Relaxed surfaces of Ag8BaS5 (P21/m)

Miller indices refer to the conventional cell with roughly a = 7.7 Å, b = 17.7 Å, c = 8.9 Å, beta = 107.9°. A slab's termination, or an adsorbate's site, needn't be the most stable one. Unless it was free, the lattice is the bulk crystal's, which may come from another functional.

A (001) slab (96 Ag, 12 Ba and 60 S atoms), relaxed in r2SCAN+rVV10 with the first 58 atoms held:
168
Lattice="7.7903 0 0 0 17.3199 0 0 0 41.1909" pbc="T T F"
Ag 2.5 0 16.364
Ag 2.5 8.66 16.364
S 3.353 2.346 16.738
S 3.353 6.314 16.738
Ag 7.111 11.434 16.699
Ag 7.111 14.546 16.699
S 5.354 12.99 17.412
S 7.742 1.247 17.505
S 7.742 7.413 17.505
Ag 5.497 0.103 17.618
Ag 5.497 8.557 17.618
Ba 1.092 4.33 18.152
Ba 2.328 12.99 18.456
Ag 0.263 9.499 18.742
Ag 0.263 16.481 18.742
Ag 4.667 2.802 18.762
Ag 4.667 5.858 18.762
S 3.763 9.94 18.867
S 3.763 16.04 18.867
Ag 2.529 0.831 19.338
Ag 2.529 7.829 19.338
Ag 5.838 11.447 19.513
Ag 5.838 14.533 19.513
Ag 7.169 1.674 19.939
Ag 7.169 6.986 19.939
S 6.119 4.33 20.003
S 0.412 11.297 20.367
S 0.412 14.682 20.367
Ag 5 0 20.595
Ag 5 8.66 20.595
S 1.798 2.637 20.824
S 1.798 6.022 20.824
S 3.882 12.99 21.188
Ag 2.831 10.334 21.252
Ag 2.831 15.646 21.252
Ag 4.162 2.787 21.678
Ag 4.162 5.873 21.678
Ag 7.471 9.491 21.853
Ag 7.471 16.489 21.853
S 6.237 1.28 22.324
S 6.237 7.38 22.324
Ag 1.947 0.839 22.449
Ag 1.947 7.821 22.449
Ag 5.334 11.462 22.429
Ag 5.334 14.518 22.429
Ba 7.673 4.33 22.735
Ba 1.118 12.99 23.038
Ag 4.504 8.763 23.573
Ag 4.504 17.217 23.573
S 2.258 9.907 23.686
S 2.258 16.073 23.686
S 4.647 4.33 23.779
Ag 2.89 2.774 24.492
Ag 2.89 5.886 24.492
S 6.647 11.006 24.453
S 6.647 14.974 24.453
Ag 7.5 0 24.827
Ag 7.5 8.66 24.827
S 2.101 9.125 7.9
Ag 1.431 11.397 8.314
S 6.205 2.269 8.489
S 5.967 6.537 8.485
Ag 4.034 7.883 8.484
Ag 0.017 8.167 8.636
Ag 1.585 15.575 8.641
S 2.706 0.454 8.784
Ag 0.343 0.85 8.804
S 0.42 13.451 8.825
Ba 4.213 4.22 9.648
Ag 7.719 3.296 10.035
Ba 5.285 13.045 10.114
Ag 2.682 9.731 10.204
Ag 7.379 6.06 10.445
S 6.607 10.088 10.376
S 6.409 16.013 10.465
Ag 5.501 1.11 10.613
Ag 3.519 16.364 10.592
Ag 2.231 1.54 11.108
Ag 5.148 8.147 11.059
Ag 2.398 7.082 11.158
Ag 0.779 11.775 11.15
Ag 0.761 14.664 11.215
S 1.44 4.658 11.258
Ag 0.097 8.656 11.922
Ag 7.767 0.057 11.991
S 3.199 11.323 11.95
S 3.1 14.532 12.124
S 4.634 6.07 12.305
S 4.45 2.582 12.356
Ag 5.737 10.358 12.82
S 6.667 12.959 12.836
Ag 5.587 15.748 12.82
Ag 6.819 2.712 13.152
Ag 2.543 9.377 13.203
Ag 6.947 5.876 13.258
Ag 2.37 16.517 13.392
S 1.236 1.422 13.591
S 1.215 7.409 13.754
Ag 4.779 7.796 14.029
Ag 0.435 11.481 14.007
Ag 0.29 14.584 14.026
Ag 4.6 0.854 14.061
Ba 2.655 4.376 14.197
Ba 3.922 12.961 14.65
Ag 7.338 0.092 14.978
Ag 7.363 8.781 15.074
S 7.425 4.308 15.238
S 5.093 9.885 15.229
S 5.161 16.106 15.249
Ag 5.676 2.772 16.02
Ag 5.684 5.851 16.046
S 1.665 10.993 16.042
S 1.655 15.001 16.03
S 0.545 2.334 25.149
Ag 4.317 14.511 25.145
S 0.555 6.341 25.161
Ag 4.324 11.432 25.171
S 4.839 7.446 25.942
S 4.907 1.225 25.962
S 2.576 12.968 25.953
Ag 2.637 0.121 26.117
Ag 2.662 8.752 26.213
Ba 6.079 4.302 26.541
Ba 7.345 13.036 26.994
Ag 5.4 9.514 27.129
Ag 1.775 2.821 27.183
Ag 1.92 5.924 27.165
Ag 5.222 16.456 27.162
S 0.995 16.069 27.437
S 0.974 10.082 27.6
Ag 7.631 7.857 27.799
Ag 3.053 14.536 27.933
Ag 7.457 0.717 27.988
Ag 3.182 11.372 28.039
Ag 4.263 1.698 28.371
S 3.333 4.299 28.355
Ag 4.413 7.088 28.371
S 5.55 11.242 28.835
S 5.366 14.73 28.886
S 6.901 5.872 29.067
S 6.801 2.663 29.241
Ag 2.234 8.717 29.199
Ag 2.113 17.316 29.269
S 0.77 13.318 29.933
Ag 1.431 3.116 30.041
Ag 1.449 6.004 29.976
Ag 7.602 15.742 30.033
Ag 7.77 10.2 30.083
Ag 4.853 16.807 30.132
Ag 6.481 7.705 30.599
Ag 4.499 9.77 30.578
S 3.591 7.353 30.726
Ag 2.622 14.72 30.746
S 3.393 1.428 30.815
Ag 7.318 1.071 30.987
Ba 4.715 4.385 31.077
Ag 2.282 11.956 31.156
Ba 5.788 12.88 31.543
S 1.79 4.791 32.366
S 7.294 9.114 32.407
Ag 1.867 9.51 32.387
Ag 0.625 6.915 32.55
Ag 2.193 16.827 32.555
S 3.796 10.929 32.702
S 4.033 15.196 32.706
Ag 5.966 16.542 32.706
Ag 0.779 2.737 32.877
S 0.109 0.465 33.291

A (122) slab (128 Ag, 16 Ba and 80 S atoms), relaxed in r2SCAN+rVV10 with the first 96 atoms held:
224
Lattice="19.4781 0 0 6.3091 19.2174 0 0 0 29.7622" pbc="T T F"
S 15.738 12.657 12.242
S 5.284 0.005 12.313
S 4.566 8.36 12.297
S 8.097 14.346 12.294
Ba 7.426 6.617 12.387
Ag 10.809 7.931 12.474
Ag 10.321 1.22 12.605
Ag 5.739 13.766 12.635
S 12.342 2.764 12.71
Ag 16.134 9.033 12.654
Ag 3.92 10.769 12.678
Ag 13.39 13.18 12.68
Ag 7.229 1.36 12.944
Ag 6.936 11.076 12.981
Ag 22.718 18.947 12.966
Ag 18.585 2.655 13.057
S 14.681 5.86 13.225
Ag 1.989 3.081 13.272
S 17.536 15.656 13.309
Ag 0 0 13.356
S 8.252 3.561 13.402
Ag 12.894 9.609 13.356
Ag 23.798 16.136 13.44
S 11.106 13.358 13.486
Ag 3.069 0.271 13.746
Ag 18.851 8.141 13.731
Ag 7.202 16.562 13.654
Ag 18.558 17.857 13.767
Ag 12.397 6.037 14.031
Ag 21.867 8.449 14.033
S 13.445 16.454 14.002
Ag 20.048 5.452 14.077
Ag 9.653 10.184 14.057
Ag 15.466 17.997 14.106
Ag 14.978 11.287 14.237
Ba 18.361 12.601 14.325
S 17.691 4.872 14.417
S 21.221 10.857 14.414
S 20.503 19.212 14.398
S 10.049 6.56 14.47
Ba 15.081 3.056 14.695
S 21.064 14.498 14.707
Ag 14.941 14.575 14.662
S 17.161 9.538 14.816
Ag 12.122 18.587 14.833
S 17.766 0.983 14.858
Ag 10.297 3.54 14.881
S 2.828 6.098 14.904
Ag 14.782 7.711 14.93
Ag 5.578 9.349 14.899
Ag 23.191 13.149 14.881
S 9.742 16.761 14.946
Ag 21.325 16.949 14.864
Ba 5.513 4.024 15.067
Ag 11.962 11.723 15.1
S 5.839 11.8 15.055
S 10.545 0.52 15.293
S 2.903 2.209 15.345
S 5.682 15.441 15.348
S 6.4 7.086 15.364
Ba 8.542 13.697 15.437
Ag 11.925 15.012 15.525
Ag 8.197 1.043 15.731
Ag 0.546 1.629 15.685
Ag 11.437 8.301 15.656
Ag 17.25 16.114 15.705
Ag 24.514 17.849 15.729
S 13.458 9.844 15.761
Ag 17.525 6.81 16.017
Ag 8.345 8.441 15.995
Ag 8.052 18.157 16.032
Ag 19.701 9.736 16.108
Ag 22.583 10.162 16.323
S 15.797 12.94 16.276
S 12.342 3.52 16.36
Ag 20.594 7.081 16.406
Ag 14.01 16.689 16.406
S 5.913 1.221 16.537
Ag 18.605 3.999 16.49
S 9.368 10.642 16.453
Ag 2.009 4.425 16.705
Ag 13.365 5.721 16.818
Ag 4.185 7.351 16.796
Ag 19.967 15.222 16.781
S 8.252 4.317 17.052
Ag 21.164 12.532 17.128
Ag 13.513 13.118 17.082
Ag 22.983 15.529 17.084
Ag 10.769 17.265 17.108
Ag 10.273 5.86 17.157
Ag 16.094 18.367 17.288
Ba 13.168 0.464 17.376
S 15.31 7.076 17.449
S 18.807 11.952 17.468
S 11.165 13.641 17.52
S 22.337 17.938 17.465
S 11.348 2.164 7.824
Ag 4.76 10.236 8.091
Ag 13.081 3.761 8.226
S 21.912 9.805 8.201
S 5.604 15.253 8.248
Ba 22.929 17.535 8.484
Ag 6.196 12.925 8.575
S 7.542 2.492 8.699
S 7.026 10.69 8.666
S 18.953 0.056 8.813
Ag 12.623 0.412 8.762
Ag 9.868 14.661 8.92
Ag 8.822 4.531 8.975
S 10.024 17.024 8.978
Ag 7.836 17.977 9.017
S 14.412 5.514 9.072
Ba 9.815 9.413 9.094
S 10.5 12.347 9.193
Ag 9.727 0.962 9.373
Ag 20.408 11.112 9.486
Ba 12.706 18.547 9.479
Ag 12.136 6.127 9.666
Ag 14.589 2.111 9.854
Ag 23.041 11.725 9.978
Ag 12.35 13.727 9.954
S 19.912 17.864 9.968
Ag 6.038 3.68 10.146
S 9.785 6.384 10.131
Ag 7.262 15.246 10.123
Ag 23.885 14.489 10.194
S 16.126 8.598 10.278
Ag 11.69 2.645 10.363
Ag 3.047 8.835 10.385
S 13.514 15.743 10.402
Ag 17.742 1.222 10.52
Ag 5.868 9.765 10.688
Ag 17.581 10.489 10.697
Ag 8.306 12.385 10.669
S 12.304 9.4 10.932
Ag 17.633 17.987 10.859
Ag 1.142 1.33 11.04
Ag 8.591 2.873 11.076
Ag 25.225 17.598 11.064
Ag 14.475 10.81 11.168
S 19.202 12.202 11.216
S 20.142 3.7 11.313
Ag 13.74 4.43 11.289
Ba 17.29 5.727 11.25
S 15.373 18.726 11.273
S 22.84 16.943 11.399
Ag 13.937 7.529 11.491
S 16.119 2.517 11.69
S 20.052 7.408 11.72
Ag 11.061 11.591 11.712
Ba 20.294 15.127 11.724
Ag 13.597 0.418 11.891
S 4.764 4.7 11.903
Ag 2.538 5.846 11.851
S 8.607 9.652 11.898
Ag 15.447 15.506 11.891
S 8.056 18.264 11.906
Ag 10.715 4.792 12.043
Ag 20.233 9.931 11.995
S 22.899 13.157 11.965
Ba 10.722 16.145 12.018
Ag 4.509 2.283 12.07
Ag 16.027 4.8 17.71
Ag 6.679 16.342 17.697
Ag 9.653 2.375 17.809
S 15.918 2.371 17.8
Ag 7.352 6.569 17.762
Ba 15.991 10.102 17.784
Ag 18.09 1.211 17.899
Ag 11.438 10.771 17.882
S 18.297 16.652 17.88
Ag 15.603 14.83 17.964
Ag 13.234 18.842 17.997
S 6.912 18.962 18.044
Ba 6.489 11.081 18.09
S 23.389 13.198 18.069
S 18.835 8.221 18.162
S 4.4 4.568 18.346
S 11.534 7.741 18.3
Ba 3.269 1.466 18.531
S 3.921 9.256 18.457
S 7.608 13.983 18.468
S 19.92 3.621 18.551
Ag 19.213 5.892 18.578
Ag 21.091 8.836 18.597
Ag 12.492 15.406 18.554
Ag 12.066 3.698 18.714
Ag 18.209 14.074 18.664
Ag 6.67 3.305 18.784
Ag 2.504 6.137 18.832
S 14.438 16.924 18.947
Ag 9.308 8.11 19.022
Ag 9.464 15.459 18.963
S 13.456 10.856 19.247
Ag 21.024 16.707 19.158
Ag 24.068 17.725 19.261
Ag 9.169 4.784 19.442
S 10.567 0.726 19.493
Ag 5.272 6.566 19.454
S 10.297 17.683 19.468
Ag 14.638 3.183 19.645
Ag 19.668 11.158 19.576
S 7.001 8.34 19.786
Ag 12.191 6.117 19.921
Ag 22.056 12.511 19.938
Ag 14.665 12.738 19.88
Ag 23.428 14.977 19.865
Ag 8.233 1.177 20.093
Ag 6.663 15.263 20.229
Ag 12.127 18.77 20.537
S 16.383 14.191 20.623
Ba 17.173 17.069 20.713
S 5.999 1.935 20.844
Ag 10.588 2.859 20.955
S 12.912 4.067 21.032
Ag 7.942 6.611 21.124
Ag 18.278 12.92 21.276
Ag 20.583 14.463 21.363
S 24.807 16.794 21.448
S 20.108 16.807 21.471
Ag 7.628 3.501 21.616
S 20.5 12.005 21.738
Ag 22.464 16.789 21.691
S 9.424 4.957 21.998

A (141) slab (128 Ag, 16 Ba and 80 S atoms), relaxed in r2SCAN+rVV10 with the first 104 atoms held:
224
Lattice="13.5491 0 0 -2.7647 26.0552 0 0 0 30.2394" pbc="T T F"
S 2.012 3.33 12.105
Ag 2.453 18.237 12.24
S 12.426 1.459 12.299
Ag 5.845 19.102 12.444
Ag 5.586 13.575 12.499
Ba 2.568 24.317 12.488
Ag 10.165 0.503 12.576
Ag 9.625 3.421 12.57
Ag 11.023 5.936 12.567
S 10.899 19.564 12.635
S 3.577 21.241 12.569
Ag -1.434 21.911 12.564
S 2.057 13.549 12.743
Ag 3.98 1.893 12.811
S 5.969 6.072 13.048
S 8.773 15.311 13.036
Ba 3.175 10.536 13.158
Ag 1.16 15.762 13.181
S -0.139 10.326 13.345
S 9.523 7.663 13.449
Ag 6.083 3.636 13.502
Ag 12.858 3.636 13.502
Ag -0.498 7.909 13.451
Ag 8.085 12.472 13.519
Ag 4.701 16.663 13.502
Ag 11.476 16.663 13.502
Ag 1.317 20.855 13.486
Ag 9.9 25.418 13.554
S -0.121 25.663 13.555
S 9.541 23 13.659
Ag 8.242 17.565 13.824
Ba 6.227 22.79 13.846
S 6.198 1.199 13.957
S 0.629 18.015 13.968
Ag 8.187 5.378 14.193
S 7.345 19.778 14.261
Ag 1.144 1.335 14.437
Ag 2.542 3.85 14.435
Ag 2.002 6.768 14.429
Ag 10.836 11.415 14.441
S 5.825 12.085 14.436
S 12.052 13.762 14.37
Ba 6.834 9.009 14.517
Ag 3.816 19.751 14.506
Ag 3.557 14.224 14.561
S -0.259 5.812 14.706
Ag 6.949 15.089 14.765
Ag 8.331 2.199 14.919
S 10.155 3.941 14.9
Ag 0.721 12.544 14.926
Ag -1.434 23.962 14.869
S -0.5 21.485 15.008
S 3.819 8.206 15.231
Ag 11.301 1.437 15.32
Ag 2.598 17.147 15.313
S 6.713 25.75 15.34
Ag 4.753 5.729 15.371
Ag 9.919 14.602 15.475
S 3.577 23.879 15.533
Ag -0.498 9.94 15.734
Ag -0.238 15.467 15.679
Ba 10.034 20.682 15.722
Ag 4.939 2.301 15.802
S 11.043 17.606 15.804
Ag 6.032 18.276 15.799
Ag 1.317 22.923 15.811
Ag 0.777 25.841 15.804
S 4.815 15.929 15.87
S 9.523 9.913 15.978
Ag 8.681 24.313 16.046
S -0.114 2.437 16.283
S 2.689 11.675 16.271
Ba 10.641 6.9 16.393
Ag 8.625 12.126 16.416
S 7.327 6.69 16.58
Ag 0 0 16.737
Ag 6.775 0 16.737
S 3.44 4.028 16.684
Ag 6.968 4.273 16.686
Ag -1.382 13.028 16.737
Ag 5.392 13.028 16.737
Ag 8.783 17.219 16.721
Ag 2.002 8.836 16.753
Ag 3.816 21.782 16.788
S 7.345 22.028 16.79
S 3.458 19.365 16.894
Ag 2.159 13.929 17.058
Ba 0.143 19.155 17.081
S 8.095 14.38 17.203
S 10.899 23.618 17.192
Ag 2.103 1.742 17.428
S 1.261 16.142 17.496
S 5.969 10.127 17.604
Ag 10.008 0.214 17.67
Ag 9.467 3.132 17.663
Ag 4.753 7.78 17.676
S -0.259 8.45 17.671
Ag 11.282 16.115 17.741
Ag 5.845 23.755 17.672
Ba 0.751 5.373 17.752
Ag 11.023 10.588 17.795
S 7.207 2.176 17.941
Ag 0.865 11.454 18
S 4.072 0.305 18.134
S 11.106 20.757 7.861
S 0.899 2.185 8.282
Ag 9.689 18.898 8.286
Ag 2.858 3.614 8.39
S 4.848 5.011 8.725
Ag -0.467 19.61 8.653
S 8.181 7.298 8.808
S 9.613 24.541 9.136
S 8.462 17.054 9.163
Ag 10.023 8.728 9.266
Ag 8.648 22.077 9.293
Ag -1.89 22.879 9.326
Ba 11.527 1.868 9.379
S 1.683 18.866 9.452
Ag 9.489 5.397 9.638
S 12.131 9.777 9.713
Ag 11.524 17.432 9.692
Ag 7.217 19.042 9.827
Ag 0.597 3.966 9.916
Ag 3.233 6.304 9.896
Ag 5.878 7.195 9.943
Ag 3.779 9.173 9.881
Ag 5.025 3.01 10.118
S 2.461 11.278 10.143
S 5.822 14.07 10.138
Ba 8.948 14.129 10.178
S 8.787 3.016 10.328
Ag 12.357 7.396 10.273
Ag 7.462 24.585 10.332
S 11.965 5.016 10.44
Ag 0.957 9.187 10.357
Ag 5.271 11.65 10.42
Ag 0.613 16.851 10.41
Ag 4.074 20.007 10.382
Ag 10.907 20.38 10.352
S 6.576 21.259 10.411
S 4.764 0.637 10.527
Ag 1.208 21.074 10.473
Ba 1.742 0.295 10.58
S 0.018 23.134 10.852
Ag 7.137 4.763 11.123
Ba -0.347 12.403 11.117
S -1.349 15.536 11.103
S 4.533 17.367 11.085
Ag 7.147 1.303 11.171
Ag 8.441 7.492 11.277
Ag 8.018 10.453 11.294
Ag 3.502 14.975 11.269
S 5.862 9.39 11.432
Ag 9.407 17.912 11.375
Ag 9.877 23.582 11.383
Ag 6.782 16.245 11.61
S 2.332 7.569 11.713
S 5.611 25.059 11.728
Ag -0.35 19.091 11.772
S 9.894 11.842 11.947
Ag 0.609 5.773 11.956
Ag 8.573 20.751 11.992
Ag 10.91 9.318 12.054
Ag 3.906 4.953 12.22
Ag -0.588 24.738 18.019
Ag 8.294 8.94 18.248
Ag 5.957 20.373 18.186
S 6.974 17.849 18.293
Ag 2.71 23.918 18.283
S 11.257 4.632 18.512
Ag 3.668 10.6 18.467
S 0.987 22.122 18.527
Ag 10.086 13.446 18.63
S 11.005 20.301 18.807
Ag 6.99 6.109 18.856
Ag 7.46 11.779 18.865
Ag 8.85 19.238 18.945
Ag -0.183 14.715 18.97
Ag 8.426 22.199 18.962
Ag 12.486 2.332 19.068
S 4.668 14.155 19.136
Ba 3.665 17.288 19.123
Ag 9.73 24.928 19.116
S -1.214 12.323 19.155
S 3.301 6.557 19.387
S 1.319 2.998 19.712
Ba 4.341 3.34 19.66
S 10.292 8.432 19.828
Ag 2.111 8.617 19.767
Ag 2.705 12.84 19.829
Ag 11.597 18.041 19.819
S 4.903 24.675 19.799
S 10.846 0.62 19.911
Ag 9.406 5.106 19.908
Ag 5.96 9.31 19.887
Ag -0.755 9.684 19.858
Ag 2.362 20.504 19.883
Ag 4.511 22.295 19.966
Ag 1.058 0.626 20.121
Ba 7.92 15.562 20.061
S 11.046 15.621 20.101
S 0.857 18.413 20.096
Ag 10.99 22.496 20.297
Ag 0.085 23.387 20.343
Ag 2.722 25.725 20.323
Ag 9.651 10.649 20.413
Ag -0.461 20.518 20.358
Ag 5.344 12.259 20.547
S 4.737 19.914 20.527
Ag 7.378 24.294 20.601
S 1.635 10.825 20.787
Ba 8.105 1.767 20.86
Ag 5.209 6.812 20.913
Ag 8.219 7.614 20.947
Ag 6.844 20.963 20.973
S 7.255 5.15 21.104
S 8.406 12.637 21.077
S 8.686 22.392 21.432
S -1.53 24.68 21.514
Ag 3.785 10.08 21.586
Ag 3.225 0.021 21.849
S 5.184 1.451 21.957
Ag 7.179 10.792 21.953
S 5.761 8.934 22.378

A (110) slab (64 Ag, 8 Ba and 40 S atoms), relaxed in r2SCAN+rVV10 with the first 40 atoms held:
112
Lattice="8.9117 0 0 2.439 18.834 0 0 0 28.9434" pbc="T T F"
Ag 3.73 13.613 11.976
Ag 2.716 0.139 12.242
Ag 9.714 16.607 12.784
S 5.587 7.624 12.929
Ag 6.8 16.591 12.893
S 1.219 7.278 12.997
Ag 8.635 9.187 13.105
Ag 3.73 16.45 13.189
S 7.557 11.374 13.297
S 3.694 11.374 13.383
Ba 7.717 5.242 13.455
Ag 2.86 9.03 13.496
S 7.657 1.851 13.629
S 5.573 14.592 13.611
S 3.794 1.79 13.689
Ag 1.302 2.268 13.656
Ba 3.536 5.13 13.717
Ag 10.048 11.682 13.665
S 10.438 14.508 13.809
Ag 5.928 0.086 14.24
Ag 0 0 14.704
Ag 5.675 9.417 14.704
Ag 5.422 18.748 15.168
S 0.913 4.326 15.598
Ag 1.302 7.152 15.743
Ba 7.815 13.704 15.69
S 7.557 17.044 15.719
S 5.778 4.242 15.797
Ag 10.048 16.566 15.751
S 3.694 16.983 15.779
Ag 8.491 9.804 15.912
S 7.657 7.46 16.025
Ba 3.634 13.592 15.953
S 3.794 7.46 16.111
Ag 7.621 2.384 16.219
Ag 2.716 9.647 16.303
S 10.131 11.556 16.411
Ag 4.551 2.243 16.515
S 5.764 11.21 16.479
Ag 1.637 2.227 16.624
S 3.32 2.168 7.67
Ag 2.976 4.546 7.95
Ag 1.089 1.61 8.313
Ag 5.507 1.806 8.63
S 3.068 6.884 8.823
Ag 3.526 9.517 8.842
S 7.762 0.985 8.919
S 8.135 7.104 8.913
S 5.899 10.229 9.127
S 10.047 10.356 9.134
Ag 7.202 12.265 9.056
Ba 10.32 16.726 9.208
Ag 10.533 12.755 9.342
S 8.354 14.315 9.429
Ag 4.487 12.196 9.473
S 3.459 14.381 9.48
Ba 5.891 16.095 9.764
Ag 7.108 5.184 9.868
Ag 0.96 5.543 9.862
Ag 4.382 5.357 10.137
Ag 3.061 2.628 10.207
Ag 8.536 2.811 10.408
Ag 9.846 8.248 10.621
Ag 6.863 7.879 10.847
S 3.649 17.65 10.961
Ag 3.845 7.863 11.121
Ag 8.659 11.069 11.093
Ag 2.568 10.78 11.244
S 8.143 17.737 11.173
S 5.749 3.842 11.384
Ag 5.412 1.369 11.522
S 1.449 3.893 11.633
Ag 5.477 10.374 11.672
Ag 6.542 13.156 11.744
Ag 9.326 13.965 11.701
Ag 8.399 0.361 11.805
Ag 8.69 18.615 17.219
Ag 2.039 4.89 17.65
Ag 7.73 5.068 17.571
Ag 4.797 5.47 17.841
Ag 5.977 8.209 17.773
S 9.792 15.03 17.876
Ag 3.103 18.237 17.859
S 5.773 14.905 17.987
Ag 5.947 17.35 17.973
S 3.232 0.995 18.106
Ag 8.855 7.828 18.166
S 7.88 1.178 18.308
Ag 7.343 11.119 18.297
Ag 2.933 7.813 18.601
Ag 4.482 10.624 18.598
Ag 1.459 10.476 18.886
Ag 2.789 15.798 19.281
Ag 8.504 16.578 19.312
Ag 10.499 13.235 19.447
Ag 4.486 13.473 19.416
Ag 7.359 13.712 19.41
S 3.251 4.498 19.74
Ba 5.565 2.412 19.851
Ag 6.519 6.351 19.997
S 7.931 4.419 20.055
Ag 1.099 5.888 20.086
S 5.158 8.308 20.113
Ba 1.164 2.182 20.16
S 9.956 8.349 20.275
Ag 7.479 9.223 20.334
S 3.286 11.735 20.445
S 8.393 11.759 20.371
S 3.681 17.772 20.472
Ag 5.968 17.366 20.867
S 8.095 18.328 21.05
Ag 10.354 17.722 21.151

A (110) slab (96 Ag, 12 Ba and 60 S atoms), relaxed in r2SCAN+rVV10 with the first 45 atoms held:
168
Lattice="8.9117 0 0 2.439 18.834 0 0 0 35.7473" pbc="T T F"
S 0.913 4.326 15.599
Ag 1.302 7.152 15.743
Ba 7.815 13.704 15.69
S 7.557 17.044 15.719
S 5.778 4.242 15.797
Ag 10.048 16.566 15.751
S 3.694 16.983 15.779
Ag 8.491 9.804 15.912
S 7.657 7.46 16.025
Ba 3.634 13.592 15.953
S 3.794 7.46 16.111
Ag 7.621 2.384 16.219
Ag 2.716 9.647 16.303
S 10.131 11.556 16.411
Ag 4.551 2.243 16.515
S 5.764 11.21 16.479
Ag 1.637 2.227 16.624
Ag 8.635 18.695 17.166
Ag 7.621 5.221 17.431
Ag 2.86 18.521 17.551
Ag 4.551 5.104 17.738
Ag 5.928 8.24 17.723
S 10.131 14.669 17.74
Ag 1.637 5.037 17.824
S 5.764 14.859 18.037
Ag 8.912 7.964 18.106
Ag 5.675 17.381 18.106
S 3.148 1.069 18.174
Ag 7.275 10.891 18.388
S 7.692 1.259 18.471
Ag 2.983 7.688 18.489
Ag 4.361 10.823 18.474
Ag 8.491 16.24 18.661
Ag 10.202 10.707 18.78
Ag 2.716 16.067 19.045
Ag 7.275 13.701 19.588
S 3.148 4.718 19.733
Ag 4.361 13.685 19.696
S 7.692 4.372 19.801
Ag 6.196 6.281 19.909
Ag 10.202 13.544 19.992
S 5.118 8.468 20.101
S 1.255 8.467 20.187
Ba 5.278 2.336 20.259
Ag 9.333 6.123 20.3
S 3.43 2.257 7.605
Ag 3.096 4.61 7.904
Ag 1.204 1.628 8.188
Ag 5.63 1.886 8.511
S 7.993 6.826 8.748
S 7.859 1.03 8.813
S 2.997 6.88 8.804
Ag 3.606 9.411 8.915
S 5.949 10.231 9.12
Ba 10.318 16.744 9.217
S 10.09 10.234 9.265
Ag 7.268 12.242 9.258
S 8.37 14.345 9.284
Ag 4.506 12.181 9.417
Ag 10.38 12.701 9.383
S 3.384 14.308 9.372
Ag 7.073 4.877 9.791
Ag 0.927 5.429 9.78
Ag 3.127 2.736 10.142
Ag 4.414 5.479 10.161
Ba 5.874 15.755 10.274
Ag 8.736 2.692 10.365
Ag 6.553 7.559 10.591
Ag 9.378 8.077 10.556
S 3.728 17.773 10.882
Ag 2.64 10.814 11.21
Ag 8.718 10.829 11.248
S 8.111 17.761 11.208
Ag 3.311 7.769 11.273
Ag 5.501 1.374 11.385
S 5.63 3.83 11.452
Ag 5.438 10 11.59
Ag 9.04 14.059 11.638
S 1.467 3.889 11.674
Ag 8.42 0.329 11.825
Ag 3.237 13.789 11.881
Ag 6.248 12.694 11.985
Ag 2.767 0.404 12.07
S 5.488 7.567 12.825
S 1.164 7.364 12.938
Ag 9.669 16.774 12.899
Ag 7.881 8.715 13.165
S 5.521 14.721 13.242
Ag 3.707 16.691 13.173
S 3.847 11.378 13.27
Ag 6.812 16.906 13.283
Ba 7.787 5.153 13.424
S 7.743 11.259 13.416
S 7.658 1.866 13.596
Ag 2.636 9.198 13.593
Ag 10.215 11.746 13.646
S 3.809 1.8 13.748
S 10.307 14.501 13.686
Ag 1.299 2.267 13.754
Ba 3.519 5.082 13.799
Ag 5.914 0.247 14.379
Ag 8.848 0.006 14.72
Ag 5.432 9.286 14.842
Ag 5.313 18.802 15.142
S 7.656 17.831 20.33
S 3.109 11.677 20.388
S 3.809 17.776 20.388
Ag 7.614 8.74 20.537
Ag 10.221 18.184 20.495
Ba 1.074 2.306 20.633
S 8.023 11.602 20.587
Ag 5.934 16.115 21.011
Ag 3.393 6.467 21.529
Ag 8.799 15.958 21.542
Ag 2.966 15.825 21.881
S 5.131 14.162 22.328
S 7.459 1.305 22.359
Ba 5.335 10.806 22.503
Ag 7.612 13.586 22.509
S 10.104 14.141 22.532
S 3.338 1.444 22.758
Ag 6.462 6.662 22.783
S 1.242 4.568 22.926
S 5.23 4.558 22.906
Ba 10.048 10.775 22.873
Ag 4.427 18.22 23.01
Ag 7.451 18.421 22.963
Ag 9.376 6.889 23.147
Ag 7.74 3.992 23.23
S 3.205 8.313 23.194
S 7.696 8.713 23.221
Ag 10.287 17.748 23.381
Ag 6.32 15.721 23.864
Ag 8.792 1.449 24.342
Ag 5.474 2.24 24.374
Ag 3.353 5.476 24.546
S 7.318 12.136 24.705
Ag 3.74 14.429 24.696
Ag 2.366 2.779 24.753
Ag 5.044 8.135 24.833
S 3.354 12.023 24.824
Ag 9.881 15.143 24.839
S 3.366 16.888 24.794
S 8.098 17.015 24.894
Ag 6.062 5.115 25.239
Ag 9.438 5.033 25.446
Ag 2.063 7.954 25.384
Ag 7.914 7.523 25.723
Ag 4.913 10.704 26.128
Ag 6.225 13.834 26.1
Ag 8.072 10.288 26.184
Ag 9.147 12.862 26.239
Ag 2.055 10.674 26.331
Ba 5.724 18.403 26.308
S 0.898 1.505 26.526
Ag 7.696 2.973 26.547
S 5.672 1.42 26.8
Ag 4.261 3.347 26.845
S 2.729 5.136 26.99
Ba 10.21 18.02 26.953
S 7.588 5.393 27.073
S 5.885 8.761 27.112
Ag 4.341 6.879 27.179
S 9.753 8.878 27.285
S 10.234 14.752 27.384
Ag 3.666 14.551 27.605
S 5.757 15.605 27.774
Ag 7.99 14.955 28.032
